Relaxed surfaces of WV (Cmmm)

Miller indices refer to the conventional cell with roughly a = 3.1 Å, b = 13.0 Å, c = 4.3 Å. A slab's termination, or an adsorbate's site, needn't be the most stable one. Unless it was free, the lattice is the bulk crystal's, which may come from another functional.

A (010) slab (6 V and 6 W atoms), relaxed in PBEsol:
12
Lattice="3.0594 0 0 0 4.2999 0 0 0 25.5385" pbc="T T F"
V 1.53 0 7.448
W 0 2.15 7.401
W 0 0 9.517
V 1.53 2.15 9.517
V 1.53 0 11.693
W 0 2.15 11.679
V 0 0 13.845
W 1.53 2.15 13.859
W 1.53 0 16.022
V 0 2.15 16.021
V 0 0 18.091
W 1.53 2.15 18.138

A (001) slab (12 V and 12 W atoms), relaxed in PBEsol with the first 12 atoms held:
24
Lattice="3.0594 0 0 -1.5297 6.4872 0 0 0 29.7897" pbc="T T F"
V 1.53 0 11.67
W 0 2.156 11.67
W 1.53 4.332 11.67
W 0 0 13.82
V 1.53 2.152 13.82
V 0 4.335 13.82
V 1.53 0 15.97
W 0 2.156 15.97
W 1.53 4.332 15.97
W 0 0 18.12
V 1.53 2.152 18.12
V 0 4.335 18.12
V 1.53 0 7.441
W 0.001 2.163 7.416
W 1.529 4.324 7.416
W 0 0 9.512
V 1.53 2.166 9.507
V 0 4.321 9.507
V 1.53 0 20.271
W 0 2.146 20.283
W 1.53 4.341 20.283
W 0 0 22.394
V 1.529 2.109 22.353
V 0.001 4.378 22.353

A (131) slab (15 V and 15 W atoms), relaxed in PBEsol:
30
Lattice="5.2772 0 0 -2.6168 7.4877 0 0 0 23.389" pbc="T T F"
W 1.77 1.241 7.412
W 0.035 3.733 7.41
W 0.902 6.224 7.414
V 4.405 1.229 7.455
V 2.635 3.711 7.459
V -1.734 6.256 7.464
V 0.887 2.492 9.527
W 3.519 2.481 9.531
W -0.862 4.993 9.534
V 1.768 4.992 9.524
V 0.018 7.48 9.531
W 2.659 7.487 9.535
W 1.751 1.244 11.692
V 4.39 1.246 11.696
V 0 3.752 11.693
W 2.64 3.754 11.697
V -1.752 6.243 11.694
W 0.887 6.243 11.694
V 2.622 0.006 13.865
W 5.252 0.005 13.855
W 0.871 2.517 13.858
V 3.504 2.506 13.862
W -0.885 4.999 13.854
V 1.755 5.006 13.858
V 1.756 1.287 15.93
V -0.014 3.769 15.934
V -1.769 6.23 15.925
W 4.356 1.265 15.979
W 2.621 3.757 15.977
W 0.871 6.261 15.975

A (021) slab (24 V and 24 W atoms), relaxed in PBEsol:
48
Lattice="3.0594 0 0 0 15.5658 0 0 0 29.0763" pbc="T T F"
V 1.53 14.268 7.529
V 0 9.505 8.13
V 1.53 1.7 8.151
W 0 12.584 8.529
W 1.53 4.925 8.736
W 1.53 7.79 9.124
W 0 15.521 9.164
W 0 2.997 9.733
W 1.53 10.742 9.735
V 0 5.996 10.346
V 1.53 13.756 10.369
V 1.53 1.196 10.975
V 0 8.974 10.961
V 1.53 4.165 11.552
V 0 11.958 11.552
W 1.53 7.195 12.153
W 0 14.96 12.157
W 1.53 10.169 12.741
W 0 2.379 12.752
W 0 5.371 13.343
W 1.53 13.145 13.346
V 1.53 0.586 13.936
V 0 8.371 13.95
V 1.53 3.566 14.532
V 0 11.344 14.544
V 1.53 6.538 15.127
V 0 14.324 15.141
W 0 1.765 15.731
W 1.53 9.539 15.733
W 0 4.741 16.335
W 1.53 12.531 16.324
W 0 7.715 16.923
W 1.53 15.516 16.919
V 1.53 2.952 17.525
V 0 10.745 17.525
V 1.53 5.936 18.116
V 0 13.714 18.101
V 0 1.154 18.707
V 1.53 8.914 18.73
W 0 4.168 19.342
W 1.53 11.912 19.343
W 1.53 14.955 19.912
W 0 7.12 19.952
W 0 9.984 20.34
W 1.53 2.326 20.548
V 1.53 5.405 20.947
V 0 13.21 20.925
V 0 0.642 21.548

A (011) slab (15 V and 15 W atoms), relaxed in PBEsol with the first 12 atoms held:
30
Lattice="3.0594 0 0 0 13.6685 0 0 0 24.943" pbc="T T F"
W 1.53 4.788 10.766
V 1.53 11.625 10.765
W 0 2.723 11.451
V 0 9.554 11.452
V 1.53 0.676 12.129
W 1.53 7.511 12.129
V 0 5.468 12.806
W 0 12.299 12.807
V 1.53 3.396 13.492
W 1.53 10.233 13.491
W 0 1.353 14.169
V 0 8.187 14.169
V 0 8.015 7.559
W 1.53 6.128 8.084
V 1.53 12.942 8.222
W 0 10.989 8.718
V 0 4.131 8.769
V 1.53 2.124 9.4
W 1.53 8.861 9.391
W 0 0.01 10.071
V 0 6.821 10.123
V 1.53 12.988 14.836
W 1.53 6.143 14.88
W 0 4.035 15.549
V 0 10.941 15.51
V 1.53 2 16.164
W 1.53 8.863 16.254
V 0 6.947 16.75
W 0 13.626 16.852
W 1.53 11.602 17.343

A (151) slab (18 V and 18 W atoms), relaxed in PBEsol:
36
Lattice="5.2772 0 0 -0.8432 8.9957 0 0 0 24.9174" pbc="T T F"
V -0.03 8.425 7.57
W 2.572 8.407 7.578
W 1.721 1.774 8.031
V 4.352 1.74 8.058
W -0.029 4.144 8.545
V 2.596 4.148 8.595
W 0.927 6.545 9.115
V 3.546 6.569 9.166
W 5.272 0.004 9.799
V 1.791 8.993 9.794
V 0.877 2.44 10.359
W 3.509 2.433 10.359
V 1.758 4.855 10.932
W 4.404 4.863 10.935
V 0.016 7.263 11.574
W 2.651 7.264 11.572
W 1.748 0.686 12.169
V 4.387 0.689 12.18
V 0.003 3.126 12.738
W 2.642 3.129 12.749
W 0.896 5.546 13.345
V 3.531 5.547 13.344
W 4.42 7.948 13.983
V 1.79 7.956 13.986
W 0.881 1.382 14.558
V 3.513 1.375 14.558
V 1.757 3.818 15.123
W 4.395 3.811 15.119
V 0.001 6.241 15.751
W 2.621 6.266 15.803
V 0.951 8.662 16.322
W 3.577 8.667 16.372
W 2.669 2.041 16.886
V 0.038 2.074 16.859
W 0.975 4.404 17.34
V 3.577 4.385 17.348

A (041) slab (30 V and 30 W atoms), relaxed in PBEsol:
60
Lattice="3.0594 0 0 0 21.5445 0 0 0 27.6874" pbc="T T F"
W 0 21.277 7.561
W 1.53 7.827 7.917
W 0 18.744 7.859
V 1.53 4.649 8.39
V 0 15.637 8.42
V 1.53 1.564 8.625
V 0 12.511 8.802
V 0 9.403 9.017
V 1.53 20.231 9.267
W 0 6.43 9.486
W 1.53 17.263 9.535
W 0 3.376 9.886
W 1.53 14.231 9.935
W 1.53 11.199 10.293
W 0 0.418 10.431
V 1.53 8.149 10.778
V 0 18.923 10.907
V 1.53 5.138 11.225
V 0 15.941 11.289
V 1.53 2.14 11.696
V 0 12.922 11.658
W 0 9.887 12.055
W 1.53 20.658 12.207
W 0 6.863 12.503
W 1.53 17.638 12.617
W 0 3.843 12.956
W 1.53 14.629 12.992
V 1.53 11.597 13.371
V 0 0.83 13.464
V 1.53 8.579 13.779
V 0 19.357 13.908
V 1.53 5.562 14.224
V 0 16.339 14.316
W 1.53 2.549 14.732
W 0 13.307 14.695
W 0 10.298 15.071
W 1.53 21.073 15.184
W 0 7.278 15.481
W 1.53 18.049 15.632
V 0 4.252 15.992
V 1.53 15.014 16.029
V 1.53 11.995 16.398
V 0 1.253 16.462
V 1.53 9.013 16.78
V 0 19.787 16.909
W 1.53 5.973 17.257
W 0 16.737 17.394
W 1.53 3.015 17.801
W 0 13.705 17.753
W 0 10.673 18.153
W 1.53 21.506 18.201
V 0 7.705 18.42
V 1.53 18.533 18.67
V 1.53 15.425 18.886
V 0 4.827 19.063
V 0 1.742 19.297
V 1.53 12.3 19.268
W 1.53 9.192 19.829
W 0 20.109 19.771
W 1.53 6.659 20.127

A (111) slab (15 V and 15 W atoms), relaxed in PBEsol:
30
Lattice="5.2772 0 0 0.8868 6.6059 0 0 0 26.1679" pbc="T T F"
V 0.921 2.278 7.584
W 3.623 2.273 7.569
W 0.943 6.568 8.206
V 3.591 6.596 8.244
V 5.274 4.243 8.995
W 2.632 4.266 8.972
W 1.756 1.869 9.842
V 4.392 1.882 9.833
V 1.757 6.122 10.618
W 4.4 6.12 10.625
W 0.875 3.785 11.458
V 3.512 3.782 11.462
V 2.621 1.406 12.282
W 5.257 1.402 12.276
W 2.617 5.665 13.084
V 5.255 5.665 13.084
V 1.726 3.318 13.886
W 4.367 3.323 13.892
V 0.834 0.943 14.706
W 3.472 0.939 14.71
W 0.834 5.21 15.543
V 3.476 5.209 15.55
V 5.232 2.842 16.335
W 2.591 2.855 16.326
W 1.715 0.458 17.196
V 4.35 0.482 17.172
V 1.643 4.734 17.924
W 4.29 4.763 17.962
V 3.426 2.447 18.584
W 0.724 2.452 18.599

A (130) slab (15 V and 15 W atoms), relaxed in PBEsol with the first 12 atoms held:
30
Lattice="4.2999 0 0 0 7.9463 0 0 0 25.9891" pbc="T T F"
W 2.15 1.76 11.118
W 2.15 4.42 11.126
V 2.15 7.063 11.122
V 0 0.874 12.365
V 0 3.539 12.377
W 0 6.179 12.371
W 2.15 2.653 13.624
V 2.15 5.296 13.62
W 2.15 7.939 13.616
V 0 1.772 14.875
W 0 4.413 14.869
V 0 7.053 14.863
V 0 7.237 7.534
W 0 1.915 7.567
V 0 4.556 7.561
V 2.15 0.902 8.644
W 2.15 3.525 8.599
W 2.15 6.198 8.592
V 0 5.305 9.847
W 0 0.011 9.867
V 0 2.66 9.863
W 2.15 0.889 16.136
V 2.15 3.527 16.136
W 2.15 6.166 16.116
W 0 2.65 17.416
V 0 5.289 17.359
V 0 7.919 17.378
W 2.15 4.295 18.443
V 2.15 1.634 18.486
W 2.15 6.945 18.49

A (101) slab (27 V and 27 W atoms), relaxed in PBEsol:
54
Lattice="5.2772 0 0 0 12.9745 0 0 0 24.7112" pbc="T T F"
W 0.119 0 7.547
V 2.762 0 7.529
V 0.103 4.32 7.543
W 2.781 4.34 7.533
W 2.781 8.634 7.533
V 0.103 8.655 7.543
W 1.759 2.151 8.585
V 4.397 2.164 8.618
V 1.771 6.487 8.626
W 4.401 6.487 8.584
W 1.759 10.823 8.585
V 4.397 10.811 8.618
V 3.512 4.322 9.842
V 3.512 8.652 9.842
V 0.869 0 9.854
W 3.511 0 9.865
W 0.877 4.334 9.868
W 0.877 8.641 9.868
V 2.624 2.158 11.121
W 5.263 2.156 11.113
W 2.629 6.487 11.114
V 5.263 6.487 11.118
V 2.624 10.816 11.121
W 5.263 10.819 11.113
W 1.73 0 12.356
V 4.369 0 12.356
V 1.73 4.327 12.356
W 4.369 4.335 12.356
V 1.73 8.647 12.356
W 4.369 8.639 12.356
V 0.836 2.158 13.59
W 3.475 2.156 13.598
W 0.831 6.487 13.597
V 3.474 6.487 13.594
V 0.836 10.816 13.59
W 3.475 10.819 13.598
W 5.226 0 14.846
W 2.583 4.334 14.843
W 2.583 8.641 14.843
V 2.591 0 14.858
V 5.225 4.322 14.869
V 5.225 8.652 14.869
W 1.701 2.151 16.126
V 4.34 2.164 16.093
V 1.689 6.487 16.086
W 4.337 6.487 16.127
W 1.701 10.823 16.126
V 4.34 10.811 16.093
V 0.698 0 17.182
W 3.341 0 17.164
W 0.679 4.34 17.179
V 3.357 4.32 17.168
W 0.679 8.634 17.179
V 3.357 8.655 17.168

A (061) slab (18 V and 18 W atoms), relaxed in PBEsol with the first 12 atoms held:
36
Lattice="3.0594 0 0 -1.5297 14.4391 0 0 0 25.3805" pbc="T T F"
V 0 0.994 11.24
W 1.53 5.804 11.246
W 0 10.623 11.234
W 1.53 2.915 12.206
V 0 7.723 12.215
V 1.53 12.545 12.197
W 1.53 0.025 13.166
V 0 4.835 13.172
W 1.53 9.645 13.178
V 0 1.948 14.129
W 1.53 6.756 14.138
V 0 11.565 14.147
W 0 3.06 7.546
V 1.53 7.876 7.532
W 0 12.496 7.569
W 0 9.681 8.302
V 1.53 14.374 8.326
V 1.53 4.828 8.36
W 1.53 1.96 9.282
W 0 6.823 9.272
V 1.53 11.595 9.324
V 0 3.893 10.289
V 1.53 8.702 10.278
W 0 13.52 10.267
W 1.53 3.864 15.102
V 0 8.673 15.09
W 1.53 13.476 15.114
V 1.53 0.994 16.06
V 0 5.767 16.082
W 1.53 10.592 16.114
W 1.53 7.702 17.04
V 0 12.625 17.045
W 0 2.95 17.105
W 0 0.13 17.779
V 1.53 4.828 17.818
V 0 9.535 17.809
